Relaxed point defects in ScGeNiLi (F-43m)

Each is one defect in a periodic cell, named by the atoms that it adds and removes. Nearby atoms may have rearranged, and its site needn't be the most stable one. Unless it was free, the lattice is the bulk crystal's, which may come from another functional.

Li in place of one Ni atom (Ge27Li28Ni26Sc27, charge +1), relaxed in r2SCAN+rVV10:
108
Lattice="-8.9923 0 8.9923 0 8.9923 8.9923 -8.9923 8.9923 0" pbc="T T T"
Li -1.528 1.504 1.499
Li -4.498 4.5 1.499
Li -7.494 7.474 1.497
Sc -3.002 0.004 3
Sc -5.995 3.004 2.996
Ge -3.001 2.992 3.002
Sc -0.029 3.036 3.022
Sc -8.996 5.998 2.999
Ge -5.99 5.984 3
Ge -9.007 8.972 3.013
Sc -5.963 8.972 3.028
Li -4.496 1.503 4.495
Li -7.493 4.5 4.494
Ni -4.496 4.495 4.496
Li -1.517 4.519 4.513
Li -10.497 7.491 4.502
Ni -7.481 7.49 4.499
Li -4.476 7.478 4.515
Ni -10.492 10.504 4.499
Li -7.496 10.497 4.523
Sc -5.992 0.004 5.989
Sc -8.997 3.009 5.988
Ge -5.989 2.993 5.989
Sc -2.997 3.002 5.994
Sc -11.99 6.002 5.994
Ge -8.988 5.987 5.995
Sc -5.997 6.002 5.993
Ge -2.994 5.985 5.996
Ge -11.987 8.986 5.996
Sc -8.996 8.997 5.998
Ge -5.991 8.982 6
Ge -8.993 11.985 6.002
Li -7.492 1.505 7.463
Li -10.498 4.505 7.487
Ni -7.482 4.501 7.488
Li -4.479 4.519 7.475
Li -13.482 7.49 7.486
Ni -10.491 7.495 7.494
Li -7.493 7.499 7.493
Ni -4.496 7.493 7.494
Li -1.519 7.479 7.473
Ni -13.486 10.503 7.492
Li -10.491 10.496 7.493
Ni -7.491 10.49 7.489
Li -4.498 10.494 7.494
Ni -10.489 13.487 7.495
Li -7.495 13.492 7.494
Sc -11.996 3.009 8.987
Ge -9.004 3.005 8.979
Sc -5.968 3.036 8.964
Sc -14.985 5.998 8.988
Ge -11.988 5.987 8.995
Sc -8.998 6.008 8.986
Ge -5.99 5.994 8.991
Sc -2.998 6.002 8.994
Ge -14.97 8.972 8.977
Sc -11.985 8.996 8.987
Ge -8.988 8.985 8.995
Sc -5.995 8.999 8.991
Ge -3.001 8.981 8.99
Sc -0.033 8.972 8.959
Ge -11.982 11.985 8.99
Sc -8.992 11.996 8.992
Ge -5.994 11.98 8.995
Ge -8.993 14.975 8.99
Ni -10.496 4.501 10.502
Li -7.494 4.532 10.489
Ni -13.484 7.49 10.503
Li -10.491 7.499 10.491
Ni -7.492 7.489 10.491
Li -4.496 7.498 10.49
Li -16.487 10.499 10.49
Li -13.46 10.496 10.488
Ni -10.495 10.49 10.492
Li -7.493 10.494 10.491
Ni -4.49 10.49 10.491
Ni -13.483 13.492 10.48
Li -10.49 13.492 10.489
Ni -7.492 13.493 10.492
Ni -10.493 16.482 10.479
Sc -11.99 6.002 11.987
Ge -8.993 5.993 11.991
Sc -5.991 6.006 11.993
Ge -11.983 8.983 11.993
Sc -8.993 8.999 11.988
Ge -5.993 8.984 11.99
Ge -14.972 11.998 12.003
Sc -11.985 12.001 11.992
Ge -8.988 11.98 11.989
Ge -11.987 14.979 11.989
Ni -10.489 7.494 13.488
Li -7.494 7.498 13.487
Ni -13.481 10.48 13.495
Li -10.49 10.494 13.486
Ni -7.493 10.49 13.494
Ni -16.497 13.492 13.494
Li -13.483 13.497 13.494
Ni -10.49 13.489 13.488
Ni -13.487 16.486 13.489
Sc -8.99 6.002 14.986
Sc -11.99 9.001 14.985
Ge -8.993 8.982 14.982
Sc -14.985 12.001 14.99
Ge -11.988 11.98 14.988
Ge -14.987 14.978 14.988
Ni -10.498 10.48 16.479
Ni -13.489 13.489 16.487
Ni -16.497 16.482 16.483

One Li vacancy (Ge27Li26Ni27Sc27, charge -1), relaxed in r2SCAN+rVV10:
107
Lattice="-8.9923 0 8.9923 0 8.9923 8.9923 -8.9923 8.9923 0" pbc="T T T"
Li -1.497 1.501 1.495
Li -4.496 4.501 1.489
Li -7.496 7.501 1.496
Sc -2.996 0.007 2.993
Sc -5.996 3.006 2.997
Ge -2.995 2.989 2.998
Sc -8.995 6.005 2.993
Ge -5.992 5.986 2.998
Ge -8.99 8.984 3.004
Li -4.497 1.496 4.495
Li -7.502 4.501 4.495
Ni -4.495 4.495 4.497
Li -1.491 4.501 4.495
Li -10.507 7.483 4.52
Ni -7.492 7.493 4.498
Li -4.496 7.506 4.495
Ni -10.49 10.491 4.498
Li -7.479 10.511 4.519
Sc -5.998 0.007 5.996
Sc -8.995 3.003 5.996
Ge -5.993 2.989 5.996
Sc -2.999 3.006 5.993
Ge -9 5.989 5.997
Sc -5.996 6.002 5.993
Ge -2.995 5.986 5.996
Ge -11.985 8.977 5.997
Sc -8.993 9 5.995
Ge -5.993 8.995 5.996
Ge -8.981 11.982 5.996
Li -7.497 1.502 7.495
Li -10.508 4.526 7.476
Ni -7.493 4.495 7.494
Li -4.497 4.501 7.5
Li -13.463 7.484 7.478
Ni -10.51 7.474 7.474
Li -7.491 7.496 7.489
Ni -4.496 7.493 7.493
Li -1.497 7.501 7.494
Ni -13.487 10.49 7.495
Li -10.494 10.499 7.489
Ni -7.475 10.509 7.475
Li -4.52 10.512 7.476
Ni -10.491 13.486 7.494
Li -7.48 13.47 7.479
Sc -8.994 0.007 8.991
Sc -11.989 3.003 8.989
Ge -8.991 2.995 8.991
Sc -5.999 3.003 8.992
Sc -14.991 6.005 8.991
Ge -11.986 5.989 8.983
Sc -8.993 6.003 8.99
Ge -5.996 5.99 9.002
Sc -2.996 6.005 8.992
Ge -14.978 8.985 8.993
Sc -11.989 9 8.991
Ge -8.99 8.982 8.993
Sc -5.996 9 8.99
Ge -3.002 8.984 8.992
Ge -11.987 11.981 9.001
Sc -8.993 11.995 8.99
Ge -5.994 11.981 8.983
Ge -8.991 14.972 8.993
Ni -10.49 4.496 10.491
Li -7.479 4.526 10.506
Ni -13.486 7.493 10.492
Li -10.494 7.495 10.492
Ni -7.473 7.473 10.512
Li -4.522 7.483 10.506
Ni -16.485 10.491 10.491
Li -13.464 10.511 10.505
Ni -10.508 10.508 10.509
Li -7.491 10.499 10.492
Ni -4.496 10.491 10.491
Ni -13.487 13.488 10.452
Li -10.506 13.469 10.504
Ni -7.492 13.486 10.492
Ni -10.491 16.485 10.492
Sc -8.993 3.002 11.986
Sc -11.992 6.001 11.989
Ge -8.981 5.99 11.987
Sc -14.991 9.001 11.986
Ge -11.986 8.994 11.988
Sc -8.993 9 11.987
Ge -5.996 8.976 11.987
Ge -14.989 11.979 11.986
Ge -8.999 11.981 11.988
Ge -11.983 14.984 11.985
Sc -12.091 12.099 12.088
Sc -14.882 14.89 12.094
Ni -10.491 7.493 13.488
Li -7.479 7.484 13.462
Ni -13.488 10.454 13.487
Li -10.507 10.511 13.463
Ni -7.493 10.49 13.488
Ni -16.523 13.489 13.491
Ni -10.452 13.488 13.487
Ni -13.488 16.526 13.49
Sc -14.888 12.099 14.886
Sc -12.095 14.892 14.881
Sc -8.993 6.005 14.989
Sc -11.989 9.001 14.988
Ge -8.99 8.984 14.981
Ge -11.985 11.981 14.99
Ge -14.99 14.985 14.993
Ni -10.49 10.491 16.486
Ni -13.49 13.49 16.524
Ni -16.484 16.486 16.486
